Relaxed structures from a DFT study of F on O's site in amorphous In-Ga-Zn oxide (In:Ga:Zn = 1:3:2)

They can include metastable forms and reference structures, such as a clean host or a free molecule. Learned potentials proposed many of the starting structures, and made any amorphous part.

A periodic cell (FGa36In12O95Zn24, charge +1), relaxed in r2SCAN:
168
Lattice="12.777 0 0 0 12.777 0 0 0 12.777" pbc="T T T"
O 7.495 0.805 0.006
F 10.351 9.029 0.149
O 10.405 1.167 0.295
Ga 6.853 2.549 0.332
O 2.803 7.219 0.287
O 0.503 9.461 0.349
O 0.647 12.657 0.349
O 8.766 11.235 0.353
O 5.179 8.41 0.743
Ga 2.394 5.156 0.774
O 3.627 0.927 0.99
O 1.462 3.19 1.075
O 3.148 10.16 1.07
Zn 1.319 11.009 1.157
Ga 7.405 12.231 1.249
O 9.783 6.323 1.284
O 5.796 11.403 1.274
Zn 8.246 5.091 1.372
In 11.763 5.747 1.419
Zn 1.701 1.087 1.466
O 6.618 6.036 1.627
Ga 6.79 7.88 1.609
Ga 3.506 8.452 1.61
Zn 4.242 2.731 1.815
O 3.811 4.67 1.808
Zn 11.402 0.574 1.906
O 1.028 5.854 1.868
O 6.211 2.51 2.062
In 9.633 10.115 2.11
O 11.307 11.436 2.215
In 4.037 11.923 2.294
Ga 0.455 3.341 2.636
O 11.504 3.987 2.625
O 8.021 8.922 2.595
O 0.254 1.493 2.791
O 8.596 3.833 2.764
O 1.945 12.079 2.82
O 8.108 11.853 2.919
In 4.998 5.873 3.082
O 3.303 7.467 3.115
O 11.156 9.021 3.228
O 10.171 1.26 3.268
Ga 10.104 3.035 3.39
Ga 7.044 3.197 3.544
O 6 7.776 3.547
O 3.403 2.342 3.628
O 3.828 10.311 3.709
Ga 11.847 10.668 3.804
O 5.299 12.768 3.762
In 1.528 6.379 3.928
O 12.133 6.454 4.044
O 1.134 4.14 4.134
Ga 6.699 11.709 4.14
O 5.995 4.496 4.297
Zn 9.312 0.047 4.396
Zn 1.046 0.75 4.355
Ga 7.508 8.592 4.449
Zn 4.497 8.703 4.383
Ga 2.363 11.043 4.498
O 0.646 10.354 4.632
Ga 2.882 3.731 4.67
Ga 10.838 7.886 4.674
Zn 4.23 1.123 4.911
O 7.771 2.267 4.945
O 3.476 5.461 4.882
O 10.653 11.494 5.025
O 9.221 8.946 5.061
O 6.56 10.137 5.12
O 10.363 3.556 5.179
Ga 11.486 5.091 5.185
O 2.549 0.019 5.382
O 10.086 6.319 5.392
O 7.693 12.454 5.563
O 12.64 1.317 5.844
O 1.562 7.315 5.803
O 7.274 7.343 6
Zn 6.221 4.965 6.093
Zn 0.78 9.046 6.147
Ga 8.825 3.217 6.175
O 4.482 8.143 6.213
Ga 10.084 10.199 6.235
O 5.294 2.01 6.274
O 11.465 8.831 6.282
O 2.671 10.42 6.314
O 2.476 3.142 6.384
Ga 6.915 1.149 6.517
Ga 0.655 2.836 6.6
O 12.513 4.464 6.606
O 8.048 4.772 6.74
Ga 8.796 6.467 6.661
In 3.206 6.48 6.842
Ga 6.979 10.959 6.864
Ga 2.429 12.124 7.205
Ga 11.936 0.308 7.262
Ga 6.026 7.827 7.253
O 8.302 1.975 7.437
O 8.657 10.443 7.415
O 5.248 5.837 7.525
Ga 3.828 9.543 7.469
Zn 3.981 2.603 7.55
O 6.33 12.491 7.74
O 5.783 9.738 7.786
O 11.078 11.407 7.78
O 0.704 12.179 7.843
O 3.243 0.81 8.099
O 9.573 7.169 8.115
O 0.719 9.2 8.114
Zn 11.286 8.037 8.166
O 10.854 1.349 8.329
Zn 0.317 5.119 8.296
O 0.571 2.333 8.375
O 3.169 8.125 8.438
O 2.122 5.781 8.597
O 3.457 11.051 8.643
Ga 12.617 10.693 8.708
Zn 4.77 12.537 8.856
O 6.54 7.584 9.04
Ga 1.445 7.668 9.042
Zn 8.994 1.476 9.143
O 12.476 6.824 9.141
Zn 1.999 1.575 9.336
O 4.264 3.487 9.27
In 9.524 10.841 9.295
Ga 5.868 5.848 9.353
Ga 11.706 2.517 9.453
O 11.233 9.541 9.629
Zn 8.483 7.34 9.68
Zn 6.205 9.479 9.772
O 12.456 4.169 9.913
O 7.527 5.267 9.853
Zn 3.095 4.927 10.13
O 8.328 9.347 10.123
O 7.16 2.307 10.19
O 9.87 2.996 10.313
O 8.836 12.628 10.348
In 2.614 10.235 10.381
O 0.629 11.206 10.415
Ga 5.339 2.63 10.467
O 4.989 0.755 10.555
Ga 8.194 3.801 10.626
O 4.661 5.916 10.695
O 1.451 8.476 10.749
Zn 6.887 0.149 10.935
In 11.614 5.794 10.877
O 4.438 9.135 10.851
O 12.381 1.599 10.951
O 9.756 6.669 11.042
O 6.444 11.007 11.149
O 2.323 1.823 11.168
O 11.103 11.638 11.521
Ga 12.692 12.65 11.479
In 11.982 9.7 11.558
O 1.98 4.901 11.748
O 3.328 11.692 11.693
In 0.728 3.213 11.837
Zn 4.451 7.418 11.787
Ga 3.599 0.716 11.896
Zn 7.919 9.908 11.913
Ga 9.634 12.618 12.105
O 5.252 2.88 12.275
Zn 10.265 2.93 12.367
O 12.316 7.015 12.428
O 11.656 4.279 12.526
Ga 1.172 7.834 12.494
In 4.878 10.422 12.46
O 8.266 3.702 12.56
Ga 9.372 7.37 12.649
O 7.751 8.167 12.741

A periodic cell (FGa36In12O95Zn24, charge +1), relaxed in HSE06:
168
Lattice="12.777 0 0 0 12.777 0 0 0 12.777" pbc="T T T"
O 7.471 0.799 0.019
F 10.373 9.028 0.142
O 10.383 1.163 0.307
Ga 6.843 2.545 0.337
O 2.79 7.21 0.271
O 0.498 9.454 0.323
O 0.672 12.644 0.342
O 8.772 11.236 0.353
O 5.187 8.39 0.728
Ga 2.387 5.147 0.778
O 3.634 0.909 0.992
O 1.453 3.174 1.085
O 3.162 10.127 1.067
Zn 1.347 10.993 1.132
Ga 7.397 12.215 1.242
O 9.812 6.306 1.261
O 5.793 11.384 1.262
Zn 8.259 5.092 1.374
In 11.78 5.704 1.381
Zn 1.706 1.056 1.496
O 6.633 6.045 1.629
Ga 6.799 7.882 1.601
Ga 3.515 8.418 1.589
Zn 4.243 2.728 1.819
O 3.817 4.676 1.792
Zn 11.37 0.575 1.927
O 1.026 5.837 1.878
O 6.216 2.538 2.069
In 9.625 10.112 2.111
O 11.274 11.434 2.234
In 4.043 11.891 2.288
Ga 0.454 3.325 2.644
O 11.507 3.975 2.614
O 8.019 8.931 2.593
O 0.251 1.479 2.809
O 8.6 3.849 2.78
O 1.967 12.063 2.796
O 8.094 11.853 2.913
In 5.004 5.872 3.053
O 3.313 7.438 3.093
O 11.135 9.018 3.234
O 10.164 1.279 3.293
Ga 10.103 3.053 3.406
O 5.999 7.778 3.539
O 3.414 2.364 3.634
Ga 7.042 3.227 3.551
O 3.813 10.298 3.712
Ga 11.829 10.655 3.809
O 5.284 12.741 3.75
In 1.53 6.364 3.932
O 1.132 4.134 4.132
O 12.151 6.452 4.088
Ga 6.699 11.714 4.139
O 6.002 4.539 4.291
Zn 9.31 0.038 4.391
Zn 1.006 0.755 4.394
Ga 7.495 8.591 4.442
Zn 4.476 8.681 4.369
Ga 2.355 11.05 4.486
O 0.636 10.375 4.624
Ga 2.871 3.733 4.683
Ga 10.845 7.872 4.672
Zn 4.222 1.112 4.888
O 3.457 5.458 4.899
O 7.754 2.304 4.957
O 10.624 11.467 5.02
O 9.205 8.9 5.071
O 6.58 10.147 5.121
O 10.361 3.569 5.191
Ga 11.491 5.094 5.212
O 2.525 0.016 5.371
O 10.093 6.316 5.399
O 7.682 12.472 5.554
O 1.589 7.34 5.775
O 12.619 1.324 5.881
O 7.257 7.327 6.001
Zn 6.265 5.071 6.069
Zn 0.776 9.053 6.134
Ga 8.816 3.237 6.182
O 4.485 8.155 6.212
Ga 10.059 10.171 6.214
O 5.283 1.969 6.269
O 11.457 8.838 6.267
O 2.668 10.434 6.31
O 2.461 3.119 6.382
Ga 6.917 1.157 6.519
Ga 0.648 2.833 6.63
O 12.52 4.462 6.62
Ga 8.809 6.495 6.66
O 8.067 4.798 6.752
In 3.206 6.501 6.835
Ga 6.981 10.968 6.861
Ga 2.419 12.125 7.196
Ga 11.933 0.319 7.304
Ga 6.021 7.843 7.256
O 8.303 1.983 7.432
O 8.662 10.46 7.405
Zn 3.981 2.588 7.533
O 5.248 5.864 7.53
Ga 3.824 9.553 7.458
O 6.342 12.489 7.743
O 5.781 9.746 7.779
O 11.08 11.425 7.804
O 0.704 12.179 7.845
O 3.24 0.794 8.088
O 9.579 7.215 8.102
O 0.682 9.193 8.105
Zn 11.306 8.058 8.175
Zn 0.323 5.129 8.308
O 10.854 1.365 8.355
O 0.572 2.33 8.4
O 3.153 8.141 8.414
O 2.127 5.8 8.586
O 3.453 11.046 8.642
Ga 12.617 10.701 8.711
Zn 4.769 12.537 8.845
O 6.558 7.601 9.034
Ga 1.443 7.678 9.033
Zn 8.987 1.492 9.15
O 12.482 6.83 9.15
Zn 2.022 1.576 9.337
O 4.222 3.434 9.281
Ga 5.889 5.874 9.347
In 9.527 10.853 9.278
Ga 11.706 2.526 9.475
O 11.235 9.567 9.647
Zn 8.506 7.364 9.677
Zn 6.207 9.488 9.767
O 12.441 4.179 9.908
O 7.528 5.273 9.862
Zn 3.103 4.922 10.117
O 8.341 9.372 10.115
O 7.147 2.316 10.188
O 9.852 3.006 10.32
In 2.624 10.239 10.377
O 0.637 11.217 10.412
O 8.84 12.621 10.354
Ga 5.327 2.611 10.472
O 4.985 0.738 10.564
Ga 8.177 3.804 10.636
O 4.667 5.915 10.669
O 1.474 8.485 10.735
O 4.437 9.134 10.847
In 11.616 5.793 10.873
Zn 6.885 0.136 10.953
O 12.371 1.617 10.978
O 9.776 6.679 11.04
O 2.301 1.775 11.181
O 6.441 10.991 11.161
O 11.124 11.665 11.53
Ga 12.714 12.668 11.482
In 11.986 9.749 11.556
O 3.334 11.669 11.701
O 1.998 4.862 11.753
Zn 4.441 7.411 11.767
Ga 3.593 0.693 11.907
In 0.739 3.2 11.852
Zn 7.932 9.906 11.908
Ga 9.642 12.612 12.105
O 5.253 2.873 12.272
Zn 10.259 2.918 12.355
O 12.347 6.971 12.424
O 11.665 4.259 12.509
Ga 1.169 7.838 12.467
In 4.878 10.402 12.457
O 8.252 3.696 12.563
Ga 9.398 7.372 12.649
O 7.782 8.17 12.749

A periodic cell (FGa36In12O95Zn24, charge -1), relaxed in r2SCAN:
168
Lattice="12.777 0 0 0 12.777 0 0 0 12.777" pbc="T T T"
O 0.451 9.631 0.071
O 8.766 11.232 0.244
O 10.386 1.173 0.343
Ga 6.848 2.491 0.304
O 2.734 7.293 0.318
O 0.608 12.755 0.384
Ga 2.442 5.284 0.768
O 5.244 8.593 0.923
O 3.026 10.188 0.986
O 3.65 0.994 1.077
O 1.551 3.18 1.123
Ga 7.454 12.155 1.21
O 9.815 6.367 1.281
Zn 0.976 11.048 1.333
O 5.775 11.484 1.284
Zn 1.729 1.117 1.467
Zn 8.28 5.042 1.456
In 11.793 5.711 1.464
O 6.675 6.04 1.64
Ga 6.831 7.883 1.598
Ga 3.518 8.531 1.628
In 9.998 9.355 1.684
O 3.866 4.711 1.76
Zn 11.507 0.496 1.871
Zn 4.21 2.766 1.914
O 6.204 2.56 2.038
O 1.061 5.746 1.963
O 11.795 11.359 2.162
In 3.954 11.905 2.237
O 8.141 8.862 2.555
Ga 0.527 3.383 2.663
O 11.541 3.99 2.712
O 0.299 1.538 2.815
O 8.657 3.791 2.828
O 8.01 12.025 2.921
O 1.909 12.077 2.871
In 5.024 5.9 3.062
O 3.343 7.445 3.091
O 10.279 1.177 3.267
O 11.301 8.906 3.313
Ga 10.168 2.947 3.408
Ga 7.055 3.192 3.537
O 6.081 7.756 3.586
O 3.738 10.221 3.612
O 3.433 2.399 3.711
Ga 11.849 10.628 3.817
O 5.147 12.681 3.819
In 1.563 6.393 3.962
O 12.159 6.411 4.097
Ga 6.642 11.736 4.095
O 1.12 4.131 4.232
O 6.029 4.522 4.28
Zn 9.294 12.731 4.296
Zn 0.995 0.726 4.376
Ga 7.604 8.595 4.41
Zn 4.585 8.735 4.355
Ga 2.351 11.023 4.501
O 0.637 10.341 4.717
Ga 2.871 3.749 4.761
Ga 10.917 7.83 4.797
O 3.477 5.476 4.895
Zn 4.187 1.104 4.957
O 7.747 2.265 4.953
O 6.597 10.12 5.05
O 10.628 11.44 4.977
O 9.29 8.867 5.105
O 10.38 3.495 5.199
Ga 11.53 5.013 5.199
O 2.515 0.014 5.401
O 10.167 6.266 5.519
O 7.664 12.443 5.537
O 1.551 7.332 5.832
O 12.621 1.335 5.87
O 7.332 7.336 6.044
Zn 6.272 5.004 6.072
Ga 8.831 3.196 6.179
O 4.488 8.16 6.172
Zn 0.782 9.071 6.232
O 5.28 1.988 6.3
Ga 10.119 10.192 6.256
O 2.716 10.424 6.308
O 11.477 8.81 6.401
Ga 6.917 1.14 6.507
O 2.475 3.175 6.473
Ga 0.661 2.814 6.672
O 12.496 4.428 6.677
Ga 8.841 6.456 6.736
O 8.077 4.76 6.766
In 3.212 6.487 6.837
Ga 6.996 10.975 6.801
Ga 6.016 7.865 7.195
Ga 2.408 12.112 7.21
Ga 11.917 0.33 7.3
O 8.308 1.952 7.429
O 8.65 10.422 7.388
O 5.232 5.827 7.468
Ga 3.832 9.551 7.49
Zn 3.981 2.58 7.592
O 5.778 9.788 7.731
O 6.345 12.483 7.713
O 11.053 11.417 7.758
O 0.666 12.12 7.757
O 3.203 0.805 8.117
O 9.592 7.122 8.243
O 0.747 9.228 8.206
Zn 0.277 5.176 8.328
O 10.839 1.35 8.386
O 0.564 2.239 8.417
O 3.214 8.074 8.388
Zn 11.26 8.121 8.366
O 2.102 5.78 8.593
O 3.435 11.052 8.657
Ga 12.617 10.73 8.808
Zn 4.764 12.523 8.787
O 6.36 7.648 9.007
Ga 1.484 7.688 9.056
Zn 8.934 1.62 9.215
O 4.389 3.557 9.233
Ga 5.737 5.872 9.314
O 12.487 6.867 9.265
In 9.514 10.891 9.264
Zn 1.955 1.463 9.428
Ga 11.714 2.513 9.515
Zn 8.281 7.354 9.6
Zn 6.159 9.535 9.739
O 11.267 9.695 9.726
O 12.519 4.164 9.931
O 7.425 5.459 9.873
O 8.296 9.329 10.036
Zn 3.043 4.814 10.105
O 7.337 2.637 10.188
Ga 5.529 2.657 10.339
O 0.766 11.456 10.333
O 8.782 12.662 10.303
O 5.189 0.794 10.367
O 9.95 2.982 10.372
In 2.604 10.472 10.528
O 4.51 5.959 10.633
Ga 8.394 4.128 10.728
O 1.842 8.364 10.766
O 4.396 9.28 10.815
Zn 6.882 0.002 10.923
O 12.476 1.617 10.981
In 11.667 5.738 10.967
O 2.47 1.911 11.173
O 9.583 5.589 11.23
F 10.306 7.906 11.242
O 6.488 10.903 11.188
Zn 3.802 7.545 11.29
O 11.067 11.755 11.468
Ga 12.702 12.647 11.505
O 3.57 11.908 11.718
O 2.002 4.918 11.768
In 0.819 3.185 11.902
Zn 8 9.816 11.881
Ga 3.874 0.962 11.951
In 11.324 9.709 11.986
Ga 9.567 12.695 12.088
O 5.201 2.598 12.188
Zn 10.313 2.928 12.394
Ga 9.203 6.927 12.424
Ga 1.112 7.98 12.44
O 12.405 6.928 12.528
In 4.911 10.407 12.512
O 11.765 4.204 12.623
O 7.51 0.768 12.731
O 8.217 3.7 12.657
O 7.803 8.042 12.663

A periodic cell (FGa36In12O95Zn24, charge -1), relaxed in HSE06:
168
Lattice="12.777 0 0 0 12.777 0 0 0 12.777" pbc="T T T"
O 0.428 9.6 0.091
O 8.756 11.239 0.228
O 10.377 1.165 0.343
Ga 6.844 2.496 0.306
O 2.723 7.286 0.301
O 0.64 12.748 0.376
Ga 2.427 5.27 0.774
O 5.246 8.581 0.906
O 3.036 10.17 0.995
O 3.657 0.984 1.082
O 1.534 3.18 1.133
Ga 7.448 12.149 1.202
O 9.84 6.362 1.268
Zn 0.97 11.044 1.334
O 5.771 11.472 1.278
In 11.806 5.667 1.409
Zn 1.737 1.099 1.493
Zn 8.284 5.045 1.456
O 6.675 6.04 1.636
Ga 6.83 7.876 1.585
Ga 3.52 8.505 1.602
In 9.998 9.273 1.689
O 3.86 4.715 1.756
Zn 11.491 0.497 1.887
Zn 4.215 2.763 1.921
O 6.211 2.592 2.04
O 1.05 5.772 1.957
O 11.823 11.37 2.175
In 3.957 11.882 2.238
O 8.143 8.834 2.551
Ga 0.516 3.365 2.673
O 11.54 3.982 2.685
O 0.299 1.528 2.831
O 8.656 3.809 2.841
O 7.995 12.028 2.912
O 1.929 12.077 2.866
In 5.024 5.899 3.039
O 3.347 7.43 3.071
O 10.269 1.198 3.276
O 11.288 8.896 3.32
Ga 10.165 2.966 3.415
Ga 7.051 3.222 3.544
O 6.075 7.755 3.58
O 3.732 10.223 3.629
O 3.443 2.417 3.719
Ga 11.842 10.616 3.812
O 5.139 12.665 3.811
In 1.559 6.383 3.964
Ga 6.64 11.743 4.094
O 1.122 4.137 4.215
O 12.175 6.408 4.153
O 6.031 4.56 4.276
Zn 4.557 8.709 4.34
Zn 9.291 12.722 4.278
Zn 0.972 0.714 4.398
Ga 7.593 8.592 4.401
Ga 2.346 11.027 4.501
O 0.631 10.354 4.712
Ga 2.86 3.754 4.767
Ga 10.923 7.818 4.806
Zn 4.181 1.096 4.942
O 3.458 5.478 4.911
O 7.733 2.299 4.96
O 6.622 10.13 5.047
O 10.606 11.413 4.958
O 9.276 8.832 5.111
O 10.378 3.51 5.202
Ga 11.531 5.018 5.234
O 2.502 0.008 5.404
O 10.167 6.264 5.53
O 7.655 12.459 5.527
O 1.576 7.353 5.81
O 12.612 1.325 5.897
O 7.314 7.319 6.047
Zn 6.306 5.096 6.053
Ga 8.822 3.214 6.18
O 4.487 8.174 6.173
Zn 0.781 9.075 6.225
Ga 10.105 10.175 6.238
O 5.273 1.952 6.3
O 2.699 10.43 6.316
O 11.468 8.816 6.389
Ga 6.921 1.147 6.507
O 2.462 3.153 6.464
Ga 0.657 2.798 6.692
O 12.505 4.414 6.689
Ga 8.847 6.476 6.738
O 8.089 4.779 6.774
In 3.212 6.509 6.834
Ga 7.003 10.985 6.793
Ga 6.009 7.886 7.194
Ga 2.399 12.112 7.212
Ga 11.919 0.33 7.331
O 8.312 1.961 7.422
O 8.658 10.439 7.377
O 5.229 5.853 7.475
Ga 3.829 9.563 7.482
Zn 3.98 2.573 7.579
O 5.775 9.799 7.72
O 6.363 12.482 7.714
O 11.059 11.422 7.766
O 0.668 12.124 7.785
O 3.204 0.795 8.114
O 9.593 7.16 8.232
O 0.703 9.213 8.204
Zn 0.293 5.176 8.333
O 10.842 1.355 8.402
O 0.566 2.227 8.432
O 3.196 8.095 8.372
Zn 11.278 8.137 8.375
O 2.109 5.8 8.586
O 3.44 11.053 8.655
Ga 12.614 10.731 8.822
Zn 4.773 12.533 8.777
O 6.368 7.672 8.999
Ga 1.481 7.695 9.056
Zn 8.93 1.633 9.216
O 4.369 3.523 9.24
In 9.515 10.897 9.249
Ga 5.754 5.904 9.31
O 12.489 6.86 9.265
Zn 1.966 1.45 9.429
Ga 11.718 2.508 9.529
Zn 8.287 7.385 9.588
Zn 6.152 9.55 9.736
O 11.255 9.719 9.744
O 12.518 4.158 9.921
O 7.432 5.487 9.884
O 8.299 9.356 10.029
Zn 3.058 4.817 10.098
O 7.328 2.665 10.177
Ga 5.525 2.645 10.341
O 0.775 11.443 10.344
O 8.796 12.657 10.307
O 5.199 0.784 10.373
O 9.944 2.993 10.369
In 2.619 10.478 10.518
O 4.516 5.972 10.612
Ga 8.388 4.143 10.729
O 1.838 8.377 10.759
O 4.39 9.284 10.82
In 11.668 5.718 10.946
Zn 6.89 12.766 10.944
O 12.476 1.616 10.996
O 2.464 1.883 11.183
O 9.599 5.594 11.228
O 6.479 10.893 11.199
Zn 3.803 7.546 11.295
F 10.312 7.924 11.253
O 11.091 11.755 11.496
Ga 12.722 12.646 11.512
O 3.575 11.898 11.719
O 2.02 4.883 11.773
In 0.833 3.166 11.911
Zn 7.998 9.811 11.88
Ga 3.874 0.952 11.96
In 11.32 9.728 12.005
Ga 9.58 12.681 12.088
O 5.202 2.587 12.185
Zn 10.31 2.911 12.376
Ga 9.225 6.929 12.418
Ga 1.103 7.971 12.422
O 12.421 6.89 12.495
In 4.903 10.404 12.513
O 11.774 4.181 12.598
O 7.493 0.773 12.743
O 8.208 3.706 12.653
O 7.82 8.032 12.662
